Relaxed structures: I41/amd YVO4(100) on Ibam Ba2ZnAs2(010)

1 cell of YVO4(100) on 1 of Ba2ZnAs2(010), with [001] along [001]; the film is strained by +4.1% and −3.1% in the plane and −0.4% along its normal. The learned potential PET-MAD placed the film on the substrate, for up to three pairs of terminations. DFT then relaxed up to 6 Å on each side of the interface, with the rest of the substrate held and the rest of the film rigid, and the same atoms of each slab alone.

The interface (16 As, 16 Ba, 48 O, 12 V, 12 Y and 8 Zn atoms), relaxed in r2SCAN+rVV10:
112
Lattice="6.543 0 0 0 6.8807 0 0 0 60.48" pbc="T T F"
Ba 3.272 1.462 7.175
Ba 6.541 5.43 7.173
As 0 2.061 7.624
As 3.267 4.833 7.624
Zn 1.639 3.448 9.069
Zn 4.907 3.45 9.07
As 3.272 2.05 10.455
As 0 4.838 10.456
Ba 0 1.338 10.912
Ba 3.27 5.554 10.914
Ba 3.272 2.097 13.858
Ba 0 4.784 13.858
As 0 1.385 14.281
As 3.272 5.495 14.281
Zn 1.636 0 15.727
Zn 4.907 0 15.727
As 3.272 1.385 17.173
As 0 5.495 17.173
Ba 0 2.097 17.596
Ba 3.272 4.784 17.596
Ba 3.272 1.343 20.576
Ba 0 5.537 20.576
As 0 2.055 21
As 3.272 4.826 21
Zn 1.636 3.44 22.445
Zn 4.907 3.44 22.445
As 3.272 2.055 23.891
As 0 4.826 23.891
Ba 0 1.343 24.314
Ba 3.272 5.537 24.314
Ba 6.461 4.713 27.292
Ba 3.22 2.085 27.359
As 6.492 1.344 27.719
As 3.168 5.478 27.694
Zn 1.536 6.83 29.131
Zn 4.831 6.821 29.152
As 6.357 5.356 30.49
As 3.307 1.313 30.643
Ba 3.004 4.841 31.112
Ba 0.048 1.892 31.186
O 1.174 3.645 33.022
O 1.521 0.267 33.083
O 3.333 5.1 34.042
O 5.87 1.704 34.062
V 0.476 0.397 34.363
Y 3.729 0.413 34.36
V 2.154 3.827 34.36
O 5.842 6.015 34.392
O 3.329 2.577 34.467
Y 5.425 3.859 34.505
O 0.99 3.929 35.639
O 1.621 0.461 35.656
O 4.276 0.455 36.541
O 4.892 3.919 36.59
Y 2.08 0.475 37.895
V 5.364 0.47 37.875
O 6.494 1.761 37.856
O 2.64 2.631 37.893
Y 0.522 3.918 37.906
V 3.771 3.914 37.904
O 2.641 5.198 37.883
O 6.505 6.072 37.885
O 4.269 0.473 39.187
O 4.888 3.92 39.187
O 1.615 0.48 40.107
O 0.997 3.915 40.107
V 0.511 0.479 41.416
Y 3.784 0.478 41.416
O 5.895 1.739 41.415
O 3.256 2.654 41.412
V 2.102 3.917 41.416
Y 5.371 3.916 41.416
O 3.253 5.183 41.422
O 5.908 6.092 41.419
O 1.616 0.48 42.725
O 0.997 3.914 42.726
O 4.269 0.475 43.645
O 4.887 3.92 43.645
Y 2.1 0.476 44.955
V 5.373 0.477 44.955
O 6.525 1.742 44.96
O 2.636 2.651 44.957
Y 0.513 3.918 44.955
V 3.782 3.919 44.955
O 2.623 5.179 44.953
O 6.527 6.094 44.95
O 4.269 0.473 46.264
O 4.888 3.92 46.264
O 1.615 0.48 47.184
O 0.997 3.915 47.184
V 0.515 0.478 48.482
Y 3.807 0.477 48.51
O 5.923 1.757 48.479
O 3.231 2.637 48.476
V 2.099 3.918 48.481
Y 5.35 3.916 48.508
O 3.23 5.2 48.482
O 5.931 6.075 48.48
O 1.628 0.478 49.787
O 0.988 3.914 49.787
O 4.292 0.477 50.716
O 4.867 3.914 50.715
Y 2.166 0.475 51.937
Y 0.448 3.916 51.939
V 5.384 0.476 52.083
V 3.775 3.916 52.081
O 2.587 5.19 52.149
O 0.029 6.083 52.149
O 0.027 1.752 52.157
O 2.591 2.64 52.153
O 4.25 0.475 53.273
O 4.91 3.918 53.272

The strained slab of I41/amd YVO4(100) alone (48 O, 12 V and 12 Y atoms), relaxed in r2SCAN+rVV10:
72
Lattice="6.543 0 0 0 6.8807 0 0 0 33.6" pbc="T T F"
O 1.631 0.464 6.713
O 0.977 3.901 6.712
O 5.86 1.741 7.846
O 3.289 2.624 7.846
O 3.288 5.182 7.844
O 5.862 6.063 7.845
V 0.502 0.462 7.91
V 2.105 3.903 7.909
Y 3.717 0.462 8.043
Y 5.431 3.902 8.043
O 1.584 0.462 9.277
O 1.022 3.903 9.277
O 4.259 0.461 10.193
O 4.89 3.904 10.193
Y 2.073 0.462 11.481
V 5.365 0.462 11.504
O 6.491 1.749 11.51
O 2.657 2.617 11.51
Y 0.532 3.903 11.48
V 3.783 3.904 11.503
O 2.655 5.188 11.509
O 6.493 6.058 11.51
O 4.264 0.459 12.801
O 4.883 3.907 12.801
O 1.611 0.466 13.721
O 0.993 3.902 13.721
V 0.506 0.465 15.031
Y 3.78 0.464 15.031
O 5.89 1.725 15.029
O 3.251 2.64 15.026
V 2.097 3.903 15.03
Y 5.367 3.902 15.03
O 3.248 5.169 15.036
O 5.903 6.078 15.033
O 1.612 0.466 16.34
O 0.992 3.9 16.34
O 4.264 0.461 17.259
O 4.882 3.906 17.259
Y 2.095 0.462 18.569
V 5.369 0.463 18.569
O 6.52 1.729 18.574
O 2.631 2.637 18.572
Y 0.508 3.904 18.569
V 3.778 3.905 18.569
O 2.619 5.165 18.567
O 6.522 6.08 18.564
O 4.264 0.459 19.878
O 4.883 3.907 19.878
O 1.611 0.466 20.798
O 0.993 3.902 20.798
V 0.51 0.464 22.096
Y 3.802 0.464 22.124
O 5.919 1.743 22.093
O 3.227 2.623 22.091
V 2.094 3.904 22.096
Y 5.346 3.902 22.122
O 3.225 5.186 22.096
O 5.926 6.061 22.094
O 1.623 0.464 23.401
O 0.983 3.9 23.401
O 4.288 0.463 24.331
O 4.862 3.9 24.329
Y 2.161 0.461 25.552
Y 0.443 3.902 25.553
V 5.38 0.463 25.697
V 3.77 3.902 25.696
O 0.022 1.738 25.771
O 2.587 2.626 25.768
O 2.582 5.176 25.764
O 0.024 6.069 25.763
O 4.245 0.462 26.887
O 4.905 3.905 26.886
